Relaxed structures: P63/mmc InSe(0001) on I4/mmm SnF4(001)

6 cells of InSe(0001) on 5 of SnF4(001), with [11-20] along [100]; the film is strained by +1.0% and −2.8% in the plane and +0.7% along its normal. The learned potential PET-MAD placed the film on the substrate, for up to three pairs of terminations. DFT then relaxed up to 6 Å on each side of the interface, with the rest of the substrate held and the rest of the film rigid, and the same atoms of each slab alone.

The interface (100 F, 36 In, 36 Se and 25 Sn atoms), relaxed in r2SCAN+rVV10:
197
Lattice="4.0647 0 0 0 20.3235 0 0 0 57.6" pbc="T T F"
F 4.053 0 6.713
F 4.053 4.065 6.713
F 4.053 8.13 6.713
F 4.053 12.194 6.713
F 4.053 16.259 6.713
F 4.063 2.03 8.576
F 2.028 4.061 8.576
Sn 4.061 4.061 8.591
F 4.063 6.095 8.576
F 2.028 8.126 8.576
Sn 4.061 8.126 8.591
F 4.063 10.159 8.576
F 2.028 12.191 8.576
Sn 4.061 12.19 8.591
F 4.063 14.224 8.576
F 2.028 16.255 8.576
Sn 4.061 16.255 8.591
F 4.063 18.288 8.576
F 2.028 20.32 8.576
Sn 4.061 20.32 8.591
F 4.061 0.003 10.481
F 4.061 4.067 10.481
F 4.061 8.132 10.481
F 4.061 12.197 10.481
F 4.061 16.261 10.481
F 2.03 2.034 10.614
F 2.03 6.099 10.614
F 2.03 10.163 10.614
F 2.03 14.228 10.614
F 2.03 18.293 10.614
F 2.032 0 12.505
F 0 2.032 12.505
Sn 2.032 2.032 12.505
F 2.032 4.065 12.505
F 0 6.097 12.505
Sn 2.032 6.097 12.505
F 2.032 8.129 12.505
F 0 10.162 12.505
Sn 2.032 10.162 12.505
F 2.032 12.194 12.505
F 0 14.226 12.505
Sn 2.032 14.226 12.505
F 2.032 16.259 12.505
F 0 18.291 12.505
Sn 2.032 18.291 12.505
F 0 0 14.408
F 2.032 2.032 14.405
F 0 4.065 14.408
F 2.032 6.097 14.405
F 0 8.129 14.408
F 2.032 10.162 14.405
F 0 12.194 14.408
F 2.032 14.226 14.405
F 0 16.259 14.408
F 2.032 18.291 14.405
Sn 0 0 16.308
F 2.032 0 16.308
F 0 2.032 16.308
Sn 0 4.065 16.308
F 2.032 4.065 16.308
F 0 6.097 16.308
Sn 0 8.129 16.308
F 2.032 8.129 16.308
F 0 10.162 16.308
Sn 0 12.194 16.308
F 2.032 12.194 16.308
F 0 14.226 16.308
Sn 0 16.259 16.308
F 2.032 16.259 16.308
F 0 18.291 16.308
F 0 0 18.209
F 2.032 2.032 18.211
F 0 4.065 18.209
F 2.032 6.097 18.211
F 0 8.129 18.209
F 2.032 10.162 18.211
F 0 12.194 18.209
F 2.032 14.226 18.211
F 0 16.259 18.209
F 2.032 18.291 18.211
F 2.032 0 20.111
F 0 2.032 20.111
Sn 2.032 2.032 20.111
F 2.032 4.065 20.111
F 0 6.097 20.111
Sn 2.032 6.097 20.111
F 2.032 8.129 20.111
F 0 10.162 20.111
Sn 2.032 10.162 20.111
F 2.032 12.194 20.111
F 0 14.226 20.111
Sn 2.032 14.226 20.111
F 2.032 16.259 20.111
F 0 18.291 20.111
Sn 2.032 18.291 20.111
F 2.03 2.033 22.003
F 4.047 4.091 22.017
F 2.037 6.094 22.006
F 2.036 10.151 22.005
F 4.051 12.186 22.008
F 2.028 14.231 22.004
F 2.038 18.285 22.003
F 0.002 8.127 22.073
F 0.003 16.3 22.069
F 0.009 20.287 22.07
F 4.061 2.03 23.915
Sn 4.036 4.065 23.905
F 2.002 12.19 23.95
Sn 4.034 12.203 23.895
F 4.058 14.237 23.916
Sn 0.009 0.003 23.96
F 2.004 4.082 23.954
F 4.056 6.098 24.012
Sn 0.016 8.133 23.962
F 2.048 8.128 24.004
F 4.056 10.168 23.996
Sn 0.008 16.263 23.959
F 2.04 16.276 24
F 2.042 20.311 24.003
F 0.005 18.294 24.073
F 0.015 0.077 25.84
F 4.013 3.986 25.782
F 0.042 8.136 25.844
F 4.008 12.274 25.773
F 0.017 16.189 25.839
Se 2.337 1.419 28.487
Se 2.329 8.179 28.532
Se 2.338 14.938 28.493
Se 0.311 18.344 28.503
Se 0.322 4.819 28.58
Se 0.323 11.547 28.585
In 0.306 2.492 29.787
In 2.351 5.908 29.837
In 0.299 9.247 29.82
In 2.354 12.671 29.818
In 0.306 16.043 29.768
In 2.343 19.449 29.776
In 0.307 2.495 32.578
In 2.341 5.888 32.603
In 0.307 9.269 32.594
In 2.341 12.664 32.593
In 0.307 16.047 32.57
In 2.341 19.436 32.575
Se 2.34 1.405 33.872
Se 0.308 4.792 33.872
Se 2.34 8.179 33.872
Se 0.308 11.567 33.872
Se 2.34 14.954 33.872
Se 0.308 18.341 33.872
Se 0.314 2.486 37.02
Se 2.347 5.874 37.02
Se 0.314 9.261 37.02
Se 2.347 12.648 37.02
Se 0.314 16.035 37.02
Se 2.347 19.423 37.02
In 2.346 1.391 38.309
In 0.314 4.778 38.309
In 2.346 8.165 38.309
In 0.314 11.553 38.309
In 2.346 14.94 38.309
In 0.314 18.327 38.309
In 2.341 1.403 41.099
In 0.309 4.79 41.099
In 2.341 8.177 41.099
In 0.309 11.565 41.099
In 2.341 14.952 41.099
In 0.309 18.339 41.099
Se 0.309 2.498 42.387
Se 2.341 5.885 42.387
Se 0.309 9.272 42.387
Se 2.341 12.659 42.387
Se 0.309 16.047 42.387
Se 2.341 19.434 42.387
Se 2.343 1.407 45.538
Se 0.31 4.795 45.538
Se 2.343 8.182 45.538
Se 0.31 11.569 45.538
Se 2.343 14.956 45.538
Se 0.31 18.344 45.538
In 0.31 2.503 46.825
In 2.342 5.891 46.825
In 0.31 9.278 46.825
In 2.342 12.665 46.825
In 0.31 16.052 46.825
In 2.342 19.439 46.825
In 0.318 2.502 49.612
In 2.35 5.889 49.612
In 0.318 9.277 49.612
In 2.35 12.664 49.612
In 0.318 16.051 49.612
In 2.35 19.438 49.612
Se 2.35 1.408 50.903
Se 0.317 4.796 50.903
Se 2.35 8.183 50.903
Se 0.317 11.57 50.903
Se 2.35 14.957 50.903
Se 0.317 18.345 50.903

The strained slab of P63/mmc InSe(0001) alone (36 In and 36 Se atoms), relaxed in r2SCAN+rVV10:
72
Lattice="4.0647 0 0 0 20.3235 0 0 0 35.84" pbc="T T F"
Se 2.341 1.403 6.72
Se 0.309 4.789 6.723
Se 2.342 8.178 6.722
Se 0.309 11.565 6.721
Se 2.342 14.954 6.721
Se 0.309 18.341 6.721
In 0.309 2.497 8.011
In 2.342 5.885 8.012
In 0.31 9.273 8.012
In 2.342 12.661 8.012
In 0.31 16.049 8.012
In 2.342 19.434 8.012
In 0.3 2.499 10.802
In 2.332 5.886 10.803
In 0.3 9.273 10.803
In 2.332 12.661 10.803
In 0.3 16.048 10.803
In 2.332 19.434 10.803
Se 2.332 1.404 12.088
Se 0.3 4.791 12.088
Se 2.332 8.179 12.088
Se 0.3 11.566 12.088
Se 2.332 14.953 12.088
Se 0.3 18.34 12.088
Se 0.306 2.486 15.237
Se 2.339 5.873 15.237
Se 0.306 9.26 15.237
Se 2.339 12.648 15.237
Se 0.306 16.035 15.237
Se 2.339 19.422 15.237
In 2.338 1.39 16.526
In 0.306 4.778 16.526
In 2.338 8.165 16.526
In 0.306 11.552 16.526
In 2.338 14.939 16.526
In 0.306 18.327 16.526
In 2.333 1.402 19.316
In 0.301 4.789 19.316
In 2.333 8.177 19.316
In 0.301 11.564 19.316
In 2.333 14.951 19.316
In 0.301 18.338 19.316
Se 0.301 2.497 20.604
Se 2.333 5.884 20.604
Se 0.301 9.272 20.604
Se 2.333 12.659 20.604
Se 0.301 16.046 20.604
Se 2.333 19.433 20.604
Se 2.335 1.407 23.754
Se 0.302 4.794 23.754
Se 2.335 8.181 23.754
Se 0.302 11.568 23.754
Se 2.335 14.956 23.754
Se 0.302 18.343 23.754
In 0.302 2.503 25.041
In 2.334 5.89 25.041
In 0.302 9.277 25.041
In 2.334 12.664 25.041
In 0.302 16.052 25.041
In 2.334 19.439 25.041
In 0.31 2.501 27.828
In 2.343 5.889 27.828
In 0.31 9.276 27.828
In 2.343 12.663 27.828
In 0.31 16.05 27.828
In 2.343 19.438 27.828
Se 2.342 1.408 29.12
Se 0.309 4.795 29.12
Se 2.342 8.182 29.12
Se 0.309 11.569 29.12
Se 2.342 14.957 29.12
Se 0.309 18.344 29.12
